Relaxed structures from a DFT study of Y in place of Hf at the 180° domain wall on (010) in polar orthorhombic (Pca21) Hf0.5Zr0.5O2

They can include metastable forms and reference structures, such as a clean host or a free molecule. Learned potentials proposed many of the starting structures, and made any amorphous part.

The defect with the wall at one place (Hf27O112YZr28, charge -1), relaxed in r2SCAN+rVV10:
168
Lattice="5.0629 5.2509 0 -5.0629 5.2509 0 0.001 0.0001 35.2089" pbc="T T T"
O -1.289 1.374 0.243
O -3.837 6.498 0.246
O 1.226 6.499 0.246
O -1.289 6.626 0.243
Hf 0.009 2.801 1.158
Zr -2.524 5.072 1.163
Zr 2.539 5.072 1.163
Hf 0.009 8.052 1.159
O 1.89 3.268 2.121
O -0.631 4.556 2.149
O 1.89 8.519 2.122
O -0.631 9.806 2.149
O -0.613 1.931 2.894
O -3.157 5.895 2.919
O 1.906 5.895 2.918
O -0.613 7.182 2.894
Hf 0.037 0.17 3.862
Hf 0.037 5.421 3.862
Zr -2.494 7.702 3.855
Zr 2.569 7.702 3.854
O -1.221 3.858 4.821
O -3.768 4.01 4.818
O 1.295 4.01 4.818
O -1.221 9.109 4.82
O 1.297 1.384 5.241
O -1.219 6.484 5.239
O 3.844 6.484 5.239
O 1.297 6.635 5.241
Hf 0.039 2.796 6.188
Zr -2.492 5.077 6.196
Zr 2.571 5.077 6.196
Hf 0.04 8.047 6.189
O -3.153 3.271 7.14
O 1.91 3.271 7.14
O -0.609 4.557 7.165
O -0.608 9.808 7.164
O -0.621 1.932 7.91
O -3.161 5.894 7.938
O 1.902 5.894 7.938
O -0.62 7.183 7.91
Hf 0.022 0.177 8.892
Hf 0.021 5.428 8.892
Zr -2.512 7.699 8.887
Zr 2.551 7.699 8.887
O 1.242 3.877 9.813
O -1.274 4 9.816
O 3.789 4 9.815
O 1.242 9.128 9.813
O 1.272 1.371 10.261
O -1.243 6.506 10.264
O 3.82 6.506 10.264
O 1.272 6.622 10.261
Hf -0.02 2.803 11.202
Zr -2.549 5.074 11.209
Zr 2.514 5.074 11.209
Hf -0.019 8.054 11.202
O -1.898 3.268 12.141
O -1.898 8.519 12.14
O 0.625 4.559 12.169
O 0.624 9.811 12.168
O 0.619 1.929 12.911
O -1.898 5.901 12.935
O 3.165 5.901 12.935
O 0.62 7.179 12.91
Hf -0.031 0.17 13.906
Hf -0.031 5.422 13.905
Zr -2.563 7.707 13.9
Zr 2.501 7.705 13.901
O 1.221 3.855 14.848
O -1.295 4.018 14.843
O 3.767 4.017 14.841
O 1.222 9.104 14.841
O -1.281 1.391 15.259
O -3.827 6.481 15.251
O 1.236 6.478 15.252
O -1.281 6.643 15.255
Hf -0.025 2.795 16.237
Zr -2.559 5.083 16.245
Zr 2.507 5.081 16.249
Hf -0.025 8.045 16.237
O -1.87 3.286 17.181
O 0.654 4.54 17.217
O -1.868 8.535 17.183
O 0.643 9.803 17.195
O 0.665 1.91 17.91
O -1.847 5.919 17.936
O 3.211 5.911 17.946
O 0.674 7.154 17.905
Hf -0.002 0.163 18.941
Hf -0.009 5.426 18.941
Zr -2.542 7.71 18.937
Zr 2.533 7.707 18.933
O 1.252 9.104 19.811
O 1.245 3.861 19.881
O -1.271 4.017 19.869
O 3.791 4.011 19.878
O -1.258 1.385 20.299
O -3.801 6.487 20.264
O 1.252 6.501 20.286
O -1.265 6.648 20.281
Hf -0.005 2.803 21.277
Zr -2.532 5.075 21.278
Zr 2.509 5.084 21.283
Hf -0.001 8.06 21.263
O -4.328 4.523 22.13
O -1.833 3.294 22.245
O 0.63 4.593 22.221
O -1.812 8.59 22.267
O 0.737 1.996 22.93
O -1.871 5.92 23.007
O 3.048 5.957 22.99
O 0.601 7.218 23.009
Y -0.03 0.137 23.957
Hf -0.018 5.425 23.972
Zr -2.544 7.708 23.992
Zr 2.498 7.714 23.985
O 1.215 3.881 24.935
O 3.726 3.947 25.032
O -1.281 4.023 24.952
O 1.267 9.049 25.042
O -1.335 1.426 25.407
O 1.213 6.464 25.36
O -3.788 6.561 25.439
O -1.272 6.61 25.368
Hf -0.024 2.793 26.307
Zr -2.563 5.084 26.323
Zr 2.497 5.082 26.321
Hf -0.039 8.028 26.329
O -1.855 3.312 27.338
O 0.656 4.535 27.339
O 0.64 9.792 27.347
O -1.867 8.544 27.356
O 0.645 7.161 28.05
O 0.614 1.928 28.069
O -1.883 5.914 28.075
O 3.17 5.909 28.08
Hf -0.05 0.169 29.019
Hf -0.045 5.415 29.018
Zr -2.585 7.705 29.019
Zr 2.494 7.707 29.008
O 1.216 3.857 30.014
O -1.296 4.019 30.015
O 3.764 4.019 30.018
O 1.219 9.103 30.008
O -1.318 1.394 30.424
O -3.866 6.474 30.427
O 1.198 6.476 30.419
O -1.315 6.641 30.42
Hf -0.05 2.793 31.356
Zr -2.581 5.079 31.359
Zr 2.481 5.082 31.36
Hf -0.048 8.044 31.352
O -1.914 3.274 32.333
O 3.149 3.274 32.332
O 0.605 4.549 32.358
O 0.606 9.799 32.358
O 0.607 1.933 33.1
O -1.914 5.89 33.126
O 3.149 5.89 33.127
O 0.609 7.183 33.097
Zr -2.564 7.697 34.05
Hf -0.034 0.175 34.058
Hf -0.035 5.427 34.058
Zr 2.498 7.696 34.051
O -1.257 3.88 35.004
O -3.805 3.994 35.007
O 1.258 3.994 35.007
O -1.257 9.131 35.004

The defect with the wall at one place (Hf27O112YZr28, charge -1), relaxed in r2SCAN+rVV10:
168
Lattice="5.0629 5.2509 0 -5.0629 5.2509 0 0.001 0.0001 35.2089" pbc="T T T"
O -1.21 1.37 0.21
O -3.758 6.505 0.213
O 1.305 6.505 0.213
O -1.211 6.621 0.21
Hf 0.082 2.802 1.152
Zr -2.452 5.073 1.159
Zr 2.611 5.073 1.159
Hf 0.081 8.053 1.152
O -3.103 3.267 2.089
O 1.96 3.267 2.09
O -0.563 4.558 2.119
O -0.561 9.81 2.117
O -0.557 1.928 2.86
O -3.103 5.9 2.885
O 1.96 5.9 2.884
O -0.558 7.178 2.859
Zr 2.625 7.706 3.85
Hf 0.093 0.169 3.856
Hf 0.093 5.42 3.855
Zr -2.439 7.704 3.85
O -1.159 3.854 4.797
O -3.705 4.016 4.791
O 1.357 4.017 4.793
O -1.16 9.103 4.791
O -1.174 1.229 5.201
O -1.174 6.477 5.201
O -3.72 6.641 5.208
O 1.343 6.642 5.204
Hf 0.087 2.794 6.187
Zr -2.444 5.08 6.199
Zr 2.621 5.082 6.195
Hf 0.087 8.044 6.187
O -3.132 3.282 7.132
O 1.932 3.284 7.13
O -0.579 9.802 7.144
O -0.591 4.539 7.167
O -0.603 1.909 7.861
O -3.149 5.909 7.896
O 1.909 5.918 7.886
O -0.611 7.153 7.855
Hf 0.064 0.161 8.892
Hf 0.071 5.425 8.891
Zr -2.472 7.705 8.883
Zr 2.604 7.709 8.886
O -1.184 3.861 9.831
O -3.73 4.01 9.827
O 1.333 4.015 9.818
O -1.191 9.103 9.76
O 1.32 1.383 10.249
O -1.19 6.5 10.236
O 3.862 6.486 10.213
O 1.327 6.646 10.231
Hf 0.067 2.802 11.227
Zr -2.448 5.083 11.232
Zr 2.594 5.073 11.227
Hf 0.063 8.06 11.213
O -0.672 9.774 12.078
O -3.188 3.337 12.216
O 1.895 3.292 12.194
O -0.567 4.593 12.17
O -0.676 1.995 12.879
O -2.986 5.956 12.94
O 1.934 5.919 12.956
O -0.538 7.217 12.959
Y 0.091 0.136 13.906
Hf 0.08 5.424 13.922
Zr -2.435 7.713 13.935
Zr 2.606 7.708 13.942
O -1.154 3.881 14.883
O 1.343 4.022 14.901
O -3.665 3.946 14.982
O -1.205 9.049 14.991
O -1.152 6.464 15.309
O 1.334 6.609 15.317
O -1.213 1.31 15.389
O -3.666 6.676 15.356
Hf 0.086 2.792 16.257
Zr -2.435 5.081 16.271
Zr 2.625 5.083 16.272
Hf 0.101 8.027 16.278
O -3.134 3.292 17.306
O 1.917 3.311 17.288
O -0.593 4.535 17.288
O -0.578 9.792 17.296
O -0.551 1.928 18.018
O -3.108 5.909 18.029
O 1.946 5.913 18.025
O -0.582 7.161 17.999
Hf 0.113 0.168 18.968
Hf 0.107 5.415 18.967
Zr -2.432 7.707 18.958
Zr 2.647 7.704 18.969
O -1.153 3.856 19.963
O -3.702 4.019 19.967
O 1.359 4.018 19.964
O -1.157 9.102 19.958
O -1.134 1.223 20.376
O -1.136 6.476 20.368
O -3.682 6.644 20.373
O 1.378 6.641 20.369
Hf 0.112 2.793 21.305
Zr -2.419 5.082 21.309
Zr 2.644 5.079 21.309
Hf 0.111 8.044 21.301
O -3.086 3.273 22.281
O 1.976 3.274 22.282
O -0.542 4.549 22.307
O -0.543 9.798 22.307
O -0.544 1.933 23.049
O -0.545 7.183 23.047
O -3.086 5.89 23.076
O 1.977 5.89 23.076
Hf 0.097 0.175 24.007
Hf 0.097 5.427 24.007
Zr -2.436 7.696 24
Zr 2.627 7.697 24
O 1.32 3.879 24.953
O -1.195 3.994 24.956
O 1.32 9.13 24.953
O -1.195 9.244 24.956
O -1.164 1.247 25.404
O -1.164 6.499 25.404
O -3.712 6.625 25.402
O 1.351 6.625 25.401
Hf 0.053 2.801 26.317
Zr -2.477 5.072 26.321
Zr 2.586 5.072 26.321
Hf 0.053 8.052 26.317
O -1.829 3.267 27.279
O -4.37 4.555 27.308
O 0.693 4.555 27.308
O -1.829 8.518 27.28
O 0.675 1.931 28.052
O -1.844 5.894 28.077
O 3.219 5.894 28.077
O 0.675 7.182 28.052
Hf 0.025 0.17 29.02
Hf 0.025 5.42 29.02
Zr -2.507 7.701 29.013
Zr 2.556 7.701 29.013
O 1.283 3.857 29.979
O -1.233 4.009 29.976
O 3.83 4.009 29.976
O 1.283 9.108 29.979
O -1.235 1.383 30.399
O -3.782 6.483 30.397
O 1.281 6.482 30.397
O -1.235 6.634 30.399
Hf 0.023 2.795 31.347
Hf 0.023 8.046 31.347
Zr -2.508 5.076 31.354
Zr 2.555 5.076 31.354
O -1.848 3.269 32.298
O -4.392 4.556 32.322
O 0.671 4.556 32.323
O -1.848 8.52 32.298
O 0.683 1.931 33.068
O -1.839 5.893 33.096
O 3.224 5.893 33.096
O 0.683 7.182 33.068
Zr -2.489 7.698 34.045
Zr 2.574 7.698 34.045
Hf 0.041 0.176 34.051
Hf 0.041 5.427 34.051
O -1.179 3.876 34.971
O -3.726 3.999 34.973
O 1.337 3.999 34.974
O -1.179 9.127 34.971

The defect with the wall at one place (Hf27O112YZr28, charge -1), relaxed in r2SCAN+rVV10:
168
Lattice="5.0629 5.2509 0 -5.0629 5.2509 0 0.001 0.0001 35.2089" pbc="T T T"
O -1.277 1.371 0.229
O -3.825 6.5 0.232
O 1.238 6.5 0.232
O -1.277 6.622 0.229
Hf 0.019 2.801 1.157
Zr -2.515 5.071 1.162
Zr 2.548 5.071 1.162
Hf 0.019 8.051 1.157
O 1.902 3.264 2.106
O -0.62 4.557 2.134
O 1.902 8.515 2.106
O -0.62 9.808 2.134
O -0.607 1.928 2.88
O -3.151 5.896 2.905
O 1.911 5.896 2.905
O -0.607 7.179 2.88
Hf 0.042 0.169 3.861
Hf 0.043 5.42 3.86
Zr -2.489 7.702 3.854
Zr 2.574 7.702 3.854
O -1.211 3.857 4.805
O -3.758 4.009 4.802
O 1.305 4.009 4.803
O -1.211 9.108 4.805
O 1.3 1.382 5.227
O -1.217 6.484 5.224
O 3.846 6.485 5.225
O 1.3 6.633 5.227
Hf 0.046 2.796 6.187
Zr -2.486 5.075 6.195
Zr 2.577 5.075 6.195
Hf 0.046 8.047 6.187
O -3.144 3.267 7.124
O 1.918 3.268 7.125
O -0.6 4.559 7.15
O -0.6 9.81 7.149
O -0.618 1.929 7.896
O -3.16 5.894 7.923
O 1.903 5.894 7.923
O -0.618 7.181 7.895
Hf 0.024 0.176 8.891
Hf 0.024 5.427 8.891
Zr -2.509 7.7 8.887
Zr 2.555 7.698 8.887
O 1.243 3.875 9.801
O -1.272 4.001 9.801
O 3.79 4.001 9.8
O 1.244 9.124 9.795
O 1.274 1.37 10.247
O -1.242 6.507 10.25
O 1.274 6.618 10.247
O 3.821 6.506 10.253
Hf -0.016 2.803 11.201
Zr -2.547 5.073 11.208
Zr 2.519 5.071 11.212
Hf -0.015 8.054 11.2
O -1.897 3.264 12.123
O -1.895 8.513 12.124
O 0.619 9.82 12.14
O 0.629 4.558 12.16
O 0.627 1.928 12.9
O -1.882 5.901 12.923
O 3.175 5.891 12.933
O 0.636 7.172 12.893
Hf -0.01 0.165 13.908
Hf -0.017 5.429 13.907
Zr -2.549 7.705 13.902
Zr 2.526 7.701 13.898
O 1.244 3.868 14.839
O -1.273 4.006 14.827
O 3.79 4.002 14.836
O 1.251 9.11 14.769
O -3.803 6.49 15.232
O -1.268 6.641 15.249
O -1.26 1.377 15.267
O 1.25 6.504 15.254
Hf -0.007 2.803 16.237
Zr -2.534 5.07 16.239
Zr 2.507 5.082 16.244
Hf -0.004 8.059 16.223
O -4.335 4.523 17.088
O -1.839 3.289 17.203
O 0.622 4.594 17.179
O -1.819 8.586 17.225
O 0.73 1.998 17.894
O -1.879 5.915 17.97
O 3.04 5.951 17.955
O 0.594 7.219 17.972
Y -0.03 0.137 18.918
Hf -0.02 5.424 18.933
Zr 2.496 7.711 18.947
Zr -2.546 7.707 18.953
O 1.216 3.882 19.895
O -1.281 4.02 19.912
O 3.727 3.945 19.992
O 1.268 9.049 20.002
O 1.214 6.464 20.321
O -1.271 6.609 20.328
O -1.334 1.425 20.368
O -3.787 6.56 20.4
Hf -0.023 2.792 21.268
Zr -2.562 5.084 21.283
Zr 2.499 5.082 21.281
Hf -0.037 8.027 21.288
O -1.85 3.313 22.301
O 0.662 4.532 22.302
O -1.86 8.545 22.32
O 0.646 9.79 22.31
O 0.617 1.926 23.027
O -1.88 5.914 23.033
O 3.173 5.909 23.038
O 0.648 7.159 23.008
Hf -0.051 0.167 23.979
Hf -0.045 5.413 23.977
Zr -2.585 7.705 23.979
Zr 2.494 7.708 23.968
O 1.217 3.85 24.98
O -1.295 4.023 24.982
O 3.765 4.024 24.986
O 1.22 9.097 24.976
O -1.318 1.401 25.38
O -3.866 6.465 25.383
O 1.198 6.468 25.375
O -1.315 6.648 25.376
Hf -0.044 2.788 26.319
Zr -2.577 5.082 26.324
Zr 2.485 5.085 26.325
Hf -0.043 8.039 26.316
O -1.879 3.291 27.319
O 0.641 4.528 27.346
O -1.88 8.541 27.318
O 0.642 9.778 27.345
O 0.63 1.911 28.042
O 0.632 7.161 28.039
O -1.89 5.909 28.066
O 3.174 5.909 28.067
Hf -0.047 0.164 29.021
Hf -0.048 5.416 29.021
Zr -2.58 7.704 29.012
Zr 2.483 7.704 29.013
O 1.213 3.85 30.001
O -1.303 4.015 29.998
O 3.76 4.015 29.998
O 1.213 9.1 30.001
O -1.314 1.389 30.41
O -3.861 6.475 30.408
O 1.202 6.475 30.407
O -1.314 6.64 30.41
Hf -0.049 2.792 31.354
Zr -2.581 5.078 31.359
Zr 2.482 5.077 31.359
Hf -0.049 8.043 31.354
O -1.914 3.272 32.318
O 3.149 3.272 32.318
O 0.605 4.551 32.343
O 0.605 9.801 32.343
O 0.615 1.93 33.085
O -1.907 5.89 33.113
O 3.156 5.89 33.113
O 0.615 7.181 33.085
Hf -0.026 0.174 34.057
Hf -0.026 5.425 34.057
Zr -2.555 7.696 34.051
Zr 2.507 7.696 34.05
O -1.247 3.876 34.989
O -3.794 3.995 34.992
O 1.269 3.995 34.992
O -1.247 9.127 34.989

The defect with the wall at one place (Hf27O112YZr28, charge -1), relaxed in r2SCAN+rVV10:
168
Lattice="5.0629 5.2509 0 -5.0629 5.2509 0 0.001 0.0001 35.2089" pbc="T T T"
O -1.273 1.372 0.229
O -3.821 6.501 0.232
O 1.242 6.501 0.232
O -1.273 6.623 0.229
Hf 0.024 2.801 1.157
Zr -2.509 5.071 1.163
Zr 2.553 5.071 1.163
Hf 0.024 8.052 1.157
O 1.905 3.267 2.109
O -0.617 4.556 2.137
O 1.905 8.518 2.109
O -0.617 9.806 2.137
O -0.602 1.927 2.878
O -3.146 5.897 2.902
O 1.916 5.897 2.902
O -0.602 7.178 2.878
Hf 0.053 0.168 3.86
Hf 0.053 5.418 3.86
Zr -2.478 7.703 3.854
Zr 2.585 7.703 3.854
O -1.2 3.851 4.812
O -3.747 4.015 4.811
O 1.316 4.015 4.811
O -1.2 9.103 4.813
O 1.31 1.39 5.223
O -1.206 6.477 5.221
O 3.857 6.477 5.221
O 1.31 6.641 5.223
Hf 0.054 2.792 6.192
Zr -2.478 5.079 6.2
Zr 2.585 5.079 6.199
Hf 0.054 8.042 6.192
O -3.162 3.283 7.15
O 1.9 3.284 7.151
O -0.62 4.54 7.176
O -0.62 9.79 7.177
O -0.627 1.908 7.878
O -3.17 5.916 7.903
O 1.894 5.915 7.904
O -0.626 7.159 7.878
Hf 0.053 0.165 8.894
Hf 0.054 5.415 8.894
Zr -2.477 7.707 8.889
Zr 2.585 7.707 8.89
O -1.191 3.849 9.833
O -3.741 4.018 9.827
O 1.324 4.018 9.833
O -1.193 9.1 9.837
O 1.31 1.388 10.243
O -1.205 6.48 10.242
O 3.857 6.48 10.244
O 1.31 6.634 10.244
Hf 0.061 2.795 11.227
Zr -2.47 5.074 11.232
Zr 2.594 5.075 11.236
Hf 0.064 8.047 11.225
O -3.119 3.256 12.132
O 1.927 3.269 12.153
O -0.589 4.558 12.181
O -0.588 9.808 12.181
O -0.609 1.921 12.922
O -3.154 5.9 12.939
O -0.613 7.173 12.918
O 1.906 5.893 12.954
Hf 0.038 0.171 13.937
Hf 0.028 5.429 13.932
Zr -2.501 7.7 13.922
Zr 2.568 7.695 13.915
O 1.255 3.881 14.834
O -1.263 3.996 14.828
O 3.8 3.991 14.834
O 1.264 9.117 14.759
O 1.283 1.376 15.263
O -1.241 6.512 15.278
O 3.828 6.505 15.298
O 1.278 6.629 15.285
Hf -0.006 2.808 16.241
Zr -2.53 5.058 16.243
Zr 2.506 5.075 16.248
Hf -0.006 8.066 16.224
O -4.376 4.554 17.056
O -1.877 3.27 17.186
O 0.587 4.613 17.16
O -1.857 8.565 17.205
O 0.687 2.024 17.927
O -1.918 5.899 17.993
O 2.999 5.93 17.982
O 0.557 7.24 17.994
Y -0.037 0.139 18.92
Hf -0.03 5.429 18.936
Zr -2.559 7.705 18.957
Zr 2.487 7.705 18.954
O 1.21 3.89 19.895
O -1.286 4.015 19.909
O 3.721 3.941 19.988
O 1.262 9.054 20
O 1.208 6.468 20.327
O -1.277 6.605 20.334
O -1.339 1.421 20.374
O -3.793 6.564 20.407
Hf -0.028 2.794 21.269
Zr -2.565 5.083 21.283
Zr 2.495 5.082 21.282
Hf -0.043 8.028 21.289
O -1.856 3.313 22.3
O 0.655 4.533 22.302
O -1.867 8.546 22.319
O 0.639 9.792 22.309
O 0.61 1.929 23.03
O -1.887 5.914 23.036
O 3.166 5.909 23.041
O 0.641 7.161 23.01
Hf -0.055 0.168 23.979
Hf -0.049 5.415 23.979
Zr -2.589 7.705 23.98
Zr 2.49 7.708 23.969
O 1.214 3.852 24.981
O -1.299 4.023 24.982
O 3.762 4.024 24.986
O 1.216 9.098 24.976
O -1.321 1.401 25.382
O -3.869 6.466 25.384
O 1.195 6.469 25.376
O -1.318 6.648 25.378
Hf -0.047 2.789 26.321
Zr -2.579 5.083 26.324
Zr 2.483 5.086 26.325
Hf -0.046 8.04 26.317
O -1.881 3.292 27.319
O 0.639 4.529 27.346
O -1.882 8.542 27.319
O 0.64 9.779 27.345
O 0.629 1.913 28.042
O 0.63 7.163 28.04
O -1.891 5.91 28.067
O 3.173 5.91 28.068
Hf -0.048 0.165 29.021
Hf -0.048 5.417 29.021
Zr -2.58 7.705 29.012
Zr 2.483 7.705 29.013
O 1.214 3.85 30.002
O -1.303 4.016 29.999
O 3.76 4.016 29.999
O 1.214 9.101 30.002
O -1.313 1.39 30.41
O -3.86 6.475 30.408
O 1.202 6.476 30.408
O -1.313 6.641 30.41
Hf -0.048 2.792 31.354
Zr -2.579 5.079 31.36
Zr 2.483 5.079 31.36
Hf -0.048 8.043 31.354
O -1.91 3.273 32.319
O 3.152 3.273 32.319
O 0.608 4.551 32.344
O 0.608 9.802 32.344
O 0.619 1.931 33.084
O -1.903 5.892 33.112
O 3.16 5.891 33.113
O 0.619 7.182 33.084
Hf -0.022 0.176 34.057
Hf -0.022 5.426 34.057
Zr -2.551 7.697 34.051
Zr 2.511 7.697 34.051
O -1.241 3.877 34.99
O -3.789 3.996 34.993
O 1.274 3.996 34.993
O -1.241 9.128 34.99

The defect with the wall at one place (Hf27O112YZr28, charge -1), relaxed in r2SCAN+rVV10:
168
Lattice="5.0629 5.2509 0 -5.0629 5.2509 0 0.001 0.0001 35.2089" pbc="T T T"
O -1.22 1.372 0.225
O -3.767 6.501 0.228
O 1.296 6.501 0.228
O -1.22 6.623 0.225
Hf 0.076 2.801 1.153
Zr -2.457 5.072 1.158
Zr 2.606 5.072 1.158
Hf 0.076 8.052 1.153
O -3.107 3.268 2.104
O 1.956 3.268 2.104
O -0.566 4.556 2.132
O -0.566 9.807 2.132
O -0.553 1.928 2.874
O -3.097 5.898 2.898
O 1.966 5.898 2.898
O -0.553 7.179 2.874
Zr -2.431 7.704 3.849
Zr 2.632 7.704 3.849
Hf 0.1 0.169 3.855
Hf 0.101 5.42 3.855
O -1.154 3.853 4.809
O -3.701 4.016 4.806
O 1.362 4.016 4.807
O -1.154 9.104 4.808
O -1.161 1.226 5.215
O -1.161 6.477 5.215
O -3.707 6.643 5.218
O 1.356 6.643 5.218
Hf 0.098 2.792 6.187
Zr -2.434 5.081 6.195
Zr 2.63 5.081 6.195
Hf 0.098 8.043 6.187
O -3.123 3.287 7.147
O 1.94 3.287 7.148
O -0.581 4.538 7.175
O -0.579 9.791 7.173
O -0.586 1.909 7.872
O -3.13 5.917 7.897
O 1.933 5.918 7.897
O -0.587 7.159 7.871
Hf 0.095 0.165 8.889
Hf 0.095 5.416 8.889
Zr -2.437 7.708 8.884
Zr 2.627 7.71 8.883
O -1.152 3.847 9.838
O -3.697 4.024 9.831
O 1.364 4.025 9.833
O -1.153 9.096 9.832
O -1.167 1.225 10.232
O -1.167 6.473 10.233
O -3.713 6.645 10.239
O 1.35 6.647 10.235
Hf 0.097 2.793 11.224
Zr -2.435 5.081 11.235
Zr 2.631 5.082 11.232
Hf 0.096 8.045 11.224
O -3.122 3.282 12.169
O 1.943 3.284 12.166
O -0.582 4.54 12.204
O -0.569 9.803 12.182
O -0.593 1.908 12.897
O -3.14 5.91 12.932
O 1.919 5.919 12.922
O -0.603 7.152 12.89
Hf 0.075 0.161 13.929
Hf 0.083 5.426 13.928
Zr -2.461 7.704 13.919
Zr 2.615 7.709 13.922
O 1.345 4.012 14.846
O -1.179 9.105 14.791
O -1.172 3.864 14.864
O -3.717 4.006 14.86
O -1.186 1.243 15.253
O -1.176 6.504 15.274
O -3.729 6.627 15.288
O 1.342 6.642 15.269
Hf 0.081 8.062 16.247
Hf 0.087 2.805 16.26
Zr -2.428 5.08 16.266
Zr 2.613 5.067 16.255
O -0.628 9.796 17.09
O -3.151 3.326 17.238
O 1.943 3.274 17.2
O -0.526 4.606 17.185
O -0.632 2.016 17.935
O -2.941 5.941 17.996
O 1.961 5.899 18.001
O -0.505 7.236 18.011
Y 0.116 0.138 18.936
Hf 0.074 5.434 18.957
Zr -2.431 7.719 18.972
Zr 2.611 7.677 18.971
O 1.302 3.898 19.89
O -1.195 4.003 19.905
O 1.373 9.054 20.006
O -1.233 9.185 19.978
O -1.214 1.308 20.417
O -1.163 6.495 20.361
O 1.323 6.573 20.352
O -3.666 6.669 20.405
Hf 0.053 2.799 21.268
Zr -2.476 5.072 21.285
Zr 2.586 5.074 21.285
Hf 0.051 8.031 21.29
O -1.798 3.298 22.288
O 0.712 4.548 22.288
O -4.367 4.556 22.292
O -1.808 8.533 22.3
O 0.668 1.935 23.037
O 0.692 7.176 23.032
O -1.833 5.901 23.054
O 3.214 5.894 23.066
Hf 0.015 0.17 23.98
Hf 0.022 5.417 23.98
Zr -2.517 7.701 23.979
Zr 2.56 7.704 23.975
O 1.285 3.855 24.976
O -1.228 4.017 24.978
O 3.834 4.016 24.981
O 1.287 9.103 24.971
O -1.248 1.396 25.387
O -3.797 6.47 25.384
O 1.268 6.473 25.382
O -1.246 6.644 25.382
Hf 0.024 2.79 26.318
Zr -2.509 5.082 26.321
Zr 2.554 5.083 26.322
Hf 0.024 8.04 26.314
O -1.816 3.29 27.315
O -4.358 4.53 27.341
O 0.705 4.53 27.342
O -1.817 8.54 27.315
O 0.691 1.913 28.041
O 0.692 7.165 28.04
O -1.829 5.908 28.066
O 3.235 5.908 28.067
Hf 0.015 0.165 29.018
Hf 0.015 5.417 29.018
Zr -2.516 7.704 29.01
Zr 2.546 7.704 29.01
O 1.276 3.85 29.998
O -1.24 4.015 29.995
O 3.823 4.015 29.995
O 1.276 9.101 29.998
O -1.251 1.389 30.407
O -3.798 6.476 30.405
O 1.265 6.476 30.405
O -1.251 6.64 30.407
Hf 0.013 2.792 31.35
Zr -2.519 5.078 31.356
Zr 2.544 5.078 31.356
Hf 0.013 8.043 31.35
O -1.853 3.272 32.315
O 0.666 4.552 32.34
O -1.853 8.523 32.315
O 0.666 9.803 32.34
O 0.675 1.931 33.081
O -1.847 5.891 33.109
O 3.216 5.891 33.109
O 0.675 7.182 33.081
Zr -2.497 7.697 34.047
Zr 2.566 7.697 34.047
Hf 0.033 0.176 34.053
Hf 0.033 5.426 34.053
O -1.188 3.877 34.986
O -3.736 3.996 34.988
O 1.327 3.996 34.988
O -1.188 9.128 34.986
